Relaxed surfaces of Ni2TaTe2 (Pnma)

Miller indices refer to the conventional cell with roughly a = 6.5 Å, b = 3.6 Å, c = 17.0 Å. A slab's termination, or an adsorbate's site, needn't be the most stable one. Unless it was free, the lattice is the bulk crystal's, which may come from another functional.

A (001) slab with H added as an adsorbate (1 H, 16 Ni, 8 Ta and 16 Te atoms), relaxed in r2SCAN+rVV10 with the first 28 atoms held:
41
Lattice="-7.131 0 0 -3.5655 -6.403 0 0 0 28.9723" pbc="T T F"
Te -6.24 -3.813 6.175
Te -2.674 -3.813 6.175
Te -4.457 -0.609 6.442
Te -0.891 -0.609 6.442
Ni -9.805 -5.762 7.761
Ni -6.24 -5.762 7.761
Ni -6.24 -1.861 7.751
Ni -2.674 -1.861 7.751
Ta -8.022 -3.816 8.435
Ta -4.457 -3.816 8.435
Ta -4.457 -0.615 9.343
Ta -0.891 -0.615 9.343
Ni -9.805 -5.061 10.038
Ni -6.24 -5.061 10.038
Ni -6.24 -2.567 10.022
Ni -2.674 -2.567 10.022
Te -8.022 -3.802 11.346
Te -4.457 -3.802 11.346
Te -6.24 -0.619 11.598
Te -2.674 -0.619 11.598
Te -8.022 -5.784 14.874
Te -4.457 -5.784 14.874
Te -6.24 -2.601 15.126
Te -2.674 -2.601 15.126
Ni -4.457 -1.342 16.434
Ni -0.891 -1.342 16.434
Ni -8.022 -3.836 16.451
Ni -4.457 -3.836 16.451
Ta -9.779 -5.786 17.115
Ta -6.301 -5.69 17.122
H -1.892 -0.982 17.623
Ta -2.748 -2.685 18.066
Ta -6.218 -2.58 18.061
Ni -8.025 -4.53 18.727
Ni -4.479 -4.541 18.728
Ni -4.434 -0.633 18.723
Ni -0.84 -0.617 18.779
Te -9.788 -5.774 20.028
Te -6.247 -5.771 20.059
Te -8.044 -2.585 20.301
Te -4.483 -2.581 20.32

A (001) slab with H added as an adsorbate (1 H, 16 Ni, 8 Ta and 16 Te atoms), relaxed in r2SCAN+rVV10 with the first 28 atoms held:
41
Lattice="-7.131 0 0 -3.5655 -6.403 0 0 0 28.9723" pbc="T T F"
Te -6.24 -3.813 6.175
Te -2.674 -3.813 6.175
Te -4.457 -0.609 6.442
Te -0.891 -0.609 6.442
Ni -9.805 -5.762 7.761
Ni -6.24 -5.762 7.761
Ni -6.24 -1.861 7.751
Ni -2.674 -1.861 7.751
Ta -8.022 -3.816 8.435
Ta -4.457 -3.816 8.435
Ta -4.457 -0.615 9.343
Ta -0.891 -0.615 9.343
Ni -9.805 -5.061 10.038
Ni -6.24 -5.061 10.038
Ni -6.24 -2.567 10.022
Ni -2.674 -2.567 10.022
Te -8.022 -3.802 11.346
Te -4.457 -3.802 11.346
Te -6.24 -0.619 11.598
Te -2.674 -0.619 11.598
Te -8.022 -5.784 14.874
Te -4.457 -5.784 14.874
Te -6.24 -2.601 15.126
Te -2.674 -2.601 15.126
Ni -4.457 -1.342 16.434
Ni -0.891 -1.342 16.434
Ni -8.022 -3.836 16.451
Ni -4.457 -3.836 16.451
Ta -9.804 -5.822 17.103
Ta -6.239 -5.728 17.093
Ta -2.676 -2.744 18.034
Ta -6.241 -2.56 18.053
H -2.671 -0.853 18.294
Ni -7.979 -4.548 18.728
Ni -4.502 -4.548 18.728
Ni -4.354 -0.631 18.743
Ni -0.995 -0.631 18.743
Te -9.806 -5.831 19.948
Te -6.241 -5.65 20.184
Te -8.033 -2.59 20.301
Te -4.449 -2.59 20.302

A (001) slab (16 Ni, 8 Ta and 16 Te atoms), relaxed in HSE06+D4 with the first 28 atoms held:
40
Lattice="-7.131 0 0 -3.5655 -6.403 0 0 0 28.9723" pbc="T T F"
Te -6.24 -3.813 6.175
Te -2.674 -3.813 6.175
Te -4.457 -0.609 6.442
Te -0.891 -0.609 6.442
Ni -9.805 -5.762 7.761
Ni -6.24 -5.762 7.761
Ni -6.24 -1.861 7.751
Ni -2.674 -1.861 7.751
Ta -8.022 -3.816 8.435
Ta -4.457 -3.816 8.435
Ta -4.457 -0.615 9.343
Ta -0.891 -0.615 9.343
Ni -9.805 -5.061 10.038
Ni -6.24 -5.061 10.038
Ni -6.24 -2.567 10.022
Ni -2.674 -2.567 10.022
Te -8.022 -3.802 11.346
Te -4.457 -3.802 11.346
Te -6.24 -0.619 11.598
Te -2.674 -0.619 11.598
Te -8.022 -5.784 14.874
Te -4.457 -5.784 14.874
Te -6.24 -2.601 15.126
Te -2.674 -2.601 15.126
Ni -4.457 -1.342 16.434
Ni -0.891 -1.342 16.434
Ni -8.022 -3.836 16.451
Ni -4.457 -3.836 16.451
Ta -9.805 -5.787 17.101
Ta -6.24 -5.787 17.101
Ta -6.24 -2.586 18.026
Ta -2.674 -2.586 18.026
Ni -8.022 -4.542 18.717
Ni -4.457 -4.542 18.717
Ni -4.457 -0.64 18.707
Ni -0.891 -0.64 18.707
Te -9.805 -5.794 19.976
Te -6.24 -5.794 19.976
Te -8.022 -2.589 20.263
Te -4.457 -2.589 20.263

A (001) slab with H added as an adsorbate (1 H, 16 Ni, 8 Ta and 16 Te atoms), relaxed in HSE06+D4 with the first 28 atoms held:
41
Lattice="-7.131 0 0 -3.5655 -6.403 0 0 0 28.9723" pbc="T T F"
Te -6.24 -3.813 6.175
Te -2.674 -3.813 6.175
Te -4.457 -0.609 6.442
Te -0.891 -0.609 6.442
Ni -9.805 -5.762 7.761
Ni -6.24 -5.762 7.761
Ni -6.24 -1.861 7.751
Ni -2.674 -1.861 7.751
Ta -8.022 -3.816 8.435
Ta -4.457 -3.816 8.435
Ta -4.457 -0.615 9.343
Ta -0.891 -0.615 9.343
Ni -9.805 -5.061 10.038
Ni -6.24 -5.061 10.038
Ni -6.24 -2.567 10.022
Ni -2.674 -2.567 10.022
Te -8.022 -3.802 11.346
Te -4.457 -3.802 11.346
Te -6.24 -0.619 11.598
Te -2.674 -0.619 11.598
Te -8.022 -5.784 14.874
Te -4.457 -5.784 14.874
Te -6.24 -2.601 15.126
Te -2.674 -2.601 15.126
Ni -4.457 -1.342 16.434
Ni -0.891 -1.342 16.434
Ni -8.022 -3.836 16.451
Ni -4.457 -3.836 16.451
Ta -9.776 -5.788 17.07
Ta -6.297 -5.695 17.082
H -1.873 -0.979 17.616
Ta -2.742 -2.691 18.059
Ta -6.21 -2.582 18.057
Ni -8.009 -4.528 18.711
Ni -4.471 -4.539 18.717
Ni -4.417 -0.652 18.718
Ni -0.838 -0.636 18.78
Te -9.783 -5.777 19.954
Te -6.246 -5.771 19.996
Te -8.063 -2.598 20.276
Te -4.498 -2.587 20.294
